Relaxed surfaces of Y5Sb3 (P63/mcm)

Miller indices refer to the conventional cell with roughly a = 8.9 Å, c = 6.3 Å. A slab's termination, or an adsorbate's site, needn't be the most stable one. Unless it was free, the lattice is the bulk crystal's, which may come from another functional.

A (11-22) slab (24 Sb and 40 Y atoms, net moment 17.4 μB), relaxed in r2SCAN+rVV10:
64
Lattice="10.9467 0 0 0 15.5075 0 0 0 24.444" pbc="T T F"
Sb 7.345 0 7.724
Y 1.966 1.966 8.014
Sb 6.677 4.761 8.022
Sb 6.677 10.746 8.022
Y 1.966 13.541 8.014
Y 8.936 2.575 8.226
Y 8.936 12.933 8.226
Y 3.541 5.113 8.251
Y 3.541 10.394 8.251
Sb 0.431 4.676 8.495
Sb 0.431 10.832 8.495
Y 0.809 7.754 8.637
Y 6.443 7.754 8.572
Sb 10.837 0 9.028
Y 5.473 1.924 9.069
Y 5.473 13.583 9.069
Sb 3.674 7.754 10.033
Y 9.088 5.749 10.266
Y 9.088 9.758 10.266
Sb 3.132 3.029 10.697
Sb 3.132 12.479 10.697
Y 8.155 0 10.949
Y 10.895 2.577 10.905
Y 5.426 5.19 10.924
Y 5.426 10.318 10.924
Y 10.895 12.931 10.905
Y 2.714 0 10.983
Sb 7.755 2.999 11.225
Sb 7.755 12.509 11.225
Y 1.791 5.821 11.558
Y 1.791 9.686 11.558
Sb 7.201 7.754 11.657
Sb 0.009 0 12.787
Y 5.419 1.933 12.886
Y 5.419 13.575 12.886
Sb 10.402 4.755 13.219
Sb 10.402 10.753 13.219
Y 1.784 2.564 13.52
Y 7.262 5.177 13.539
Y 4.496 7.754 13.461
Y 10.002 7.754 13.495
Y 7.262 10.331 13.539
Y 1.784 12.943 13.52
Sb 4.078 4.725 13.747
Sb 4.078 10.782 13.747
Y 9.069 2.005 14.178
Y 9.069 13.503 14.178
Sb 3.537 0 14.411
Y 1.737 5.83 15.375
Sb 7.321 7.754 15.416
Y 1.737 9.678 15.375
Y 6.401 0 15.807
Y 0.767 0 15.872
Sb 6.779 3.078 15.95
Sb 6.779 12.429 15.95
Y 3.669 2.64 16.193
Y 9.222 5.179 16.218
Y 9.222 10.329 16.218
Y 3.669 12.867 16.193
Sb 0.533 2.993 16.422
Y 5.244 5.788 16.43
Y 5.244 9.72 16.43
Sb 0.533 12.515 16.422
Sb 10.812 7.754 16.72

A (10-10) slab (12 Sb and 20 Y atoms, net moment 7.6 μB), relaxed in r2SCAN+rVV10:
32
Lattice="6.2984 0 0 0 8.9532 0 0 0 29.0632" pbc="T T F"
Sb 1.575 2.66 7.609
Sb 4.724 6.294 7.609
Y 0 0 8.087
Y 3.149 0 8.087
Y 4.724 3.384 8.593
Y 1.575 5.569 8.593
Sb 4.724 1.043 10.623
Sb 1.575 7.91 10.623
Y 1.575 2.304 10.662
Y 4.724 6.649 10.662
Y 4.724 3.36 12.596
Y 1.575 5.593 12.596
Y 0 0 13.213
Y 3.149 0 13.213
Sb 1.575 2.747 13.664
Sb 4.724 6.206 13.664
Sb 4.724 1.73 15.399
Sb 1.575 7.224 15.399
Y 0 4.477 15.85
Y 3.149 4.477 15.85
Y 1.575 1.116 16.467
Y 4.724 7.837 16.467
Y 4.724 2.173 18.401
Sb 1.575 3.434 18.441
Sb 4.724 5.52 18.441
Y 1.575 6.78 18.401
Y 1.575 1.093 20.47
Y 4.724 7.86 20.47
Y 0 4.477 20.976
Y 3.149 4.477 20.976
Sb 4.724 1.817 21.454
Sb 1.575 7.136 21.454

A (21-31) slab (24 Sb and 40 Y atoms, net moment 20 μB), relaxed in r2SCAN+rVV10:
64
Lattice="10.9467 0 0 3.5864 15.0326 0 0 0 25.1975" pbc="T T F"
Y 7.159 3.266 7.775
Sb 9.013 13.489 7.758
Y 10.978 2.624 8.125
Y 5.43 8.874 8.147
Sb 8.56 8.847 8.325
Sb 12.044 5.563 8.537
Y 8.102 0.027 8.628
Y 2.902 0.14 8.601
Sb 2.377 9.452 8.6
Y 10.868 11.268 8.633
Sb 5.781 5.897 8.732
Y 3.489 3.763 8.945
Y 8.93 5.768 8.962
Y 3.667 12.389 9.213
Y 7.227 11.492 9.31
Sb 5.524 1.611 9.727
Y 10.936 7.963 10.208
Sb 8.942 2.819 10.347
Y 3.557 7.057 10.53
Y 9.059 13.689 10.905
Sb 12.229 13.25 11.002
Sb 4.956 10.127 11.1
Sb 5.919 13.741 11.245
Y 10.951 0.688 11.257
Y 7.239 8.161 11.272
Y 6.317 4.428 11.383
Y 11.791 4.413 11.367
Sb 9.591 10.628 11.449
Y 12.746 10.161 11.651
Y 3.611 1.76 12.032
Y 7.291 0.868 12.23
Sb 9.179 6.017 12.22
Sb 12.64 7.223 12.977
Y 3.58 12.372 12.968
Y 7.261 11.479 13.166
Y 9.072 3.079 13.547
Sb 1.28 2.612 13.749
Y 4.555 8.812 13.814
Y 10.027 8.826 13.83
Y 3.632 5.079 13.925
Y 10.867 12.551 13.941
Sb 8.539 14.531 13.952
Sb 5.916 3.113 14.097
Sb 13.176 15.022 14.195
Y 5.399 14.583 14.292
Y 7.314 6.183 14.667
Sb 12.876 10.421 14.85
Y 10.883 5.277 14.99
Sb 5.348 11.629 15.47
Y 3.645 1.748 15.887
Y 7.205 0.851 15.984
Y 1.942 7.472 16.236
Y 7.383 9.477 16.252
Sb 5.091 7.343 16.465
Y 10.95 1.972 16.564
Sb 8.495 3.788 16.597
Y 7.97 13.1 16.597
Y 13.716 13.213 16.569
Sb 9.775 7.677 16.661
Sb 2.311 4.393 16.873
Y 5.441 4.365 17.051
Y 10.841 10.616 17.072
Y 3.713 9.973 17.423
Sb 5.445 14.783 17.44

A (10-12) slab (24 Sb and 40 Y atoms, net moment 17.9 μB), relaxed in r2SCAN+rVV10:
64
Lattice="8.9532 0 0 0 16.7377 0 0 0 26.3146" pbc="T T F"
Sb 7.325 4.438 7.659
Sb 6.105 12.807 7.659
Y 8.818 7.027 8.222
Y 4.612 15.395 8.222
Y 1.076 3.408 8.359
Y 3.4 11.776 8.359
Sb 3.595 1.665 8.631
Sb 0.882 10.034 8.631
Y 6.776 1.816 8.987
Y 4.586 4.696 9.037
Y 6.654 10.185 8.987
Y 8.844 13.065 9.037
Y 1.15 0.082 9.694
Y 3.327 8.451 9.694
Sb 6.17 7.348 9.911
Sb 7.26 15.717 9.911
Sb 1.795 5.745 10.348
Sb 2.681 14.114 10.348
Y 7.866 4.767 11.011
Y 5.564 13.136 11.011
Y 8.939 8.308 11.196
Y 4.491 16.677 11.196
Y 2.259 3.004 11.732
Sb 5.481 2.971 11.677
Sb 7.949 11.34 11.677
Y 2.217 11.373 11.732
Y 4.445 5.931 12.154
Y 0.031 14.3 12.154
Y 7.851 1.197 12.474
Y 5.579 9.565 12.474
Sb 1.769 0.181 12.841
Sb 2.707 8.55 12.841
Sb 7.184 6.929 13.473
Sb 6.246 15.298 13.473
Y 1.102 5.914 13.841
Y 3.374 14.283 13.841
Y 4.508 1.18 14.161
Y 8.922 9.548 14.161
Sb 3.473 4.139 14.638
Y 6.694 4.106 14.582
Sb 1.004 12.508 14.638
Y 6.736 12.475 14.582
Y 4.462 7.171 15.119
Y 0.015 15.54 15.119
Y 1.088 2.343 15.304
Y 3.389 10.712 15.304
Sb 7.158 1.365 15.967
Sb 6.272 9.734 15.967
Sb 1.693 8.131 16.404
Sb 2.784 16.5 16.404
Y 7.804 7.028 16.621
Y 5.626 15.397 16.621
Y 4.368 2.414 17.278
Y 2.177 5.294 17.328
Y 0.109 10.783 17.278
Y 2.3 13.663 17.328
Sb 5.358 5.445 17.684
Sb 8.071 13.814 17.684
Y 7.877 3.703 17.955
Y 5.553 12.072 17.955
Y 0.135 0.084 18.093
Y 4.342 8.453 18.093
Sb 1.628 2.672 18.655
Sb 2.848 11.041 18.655
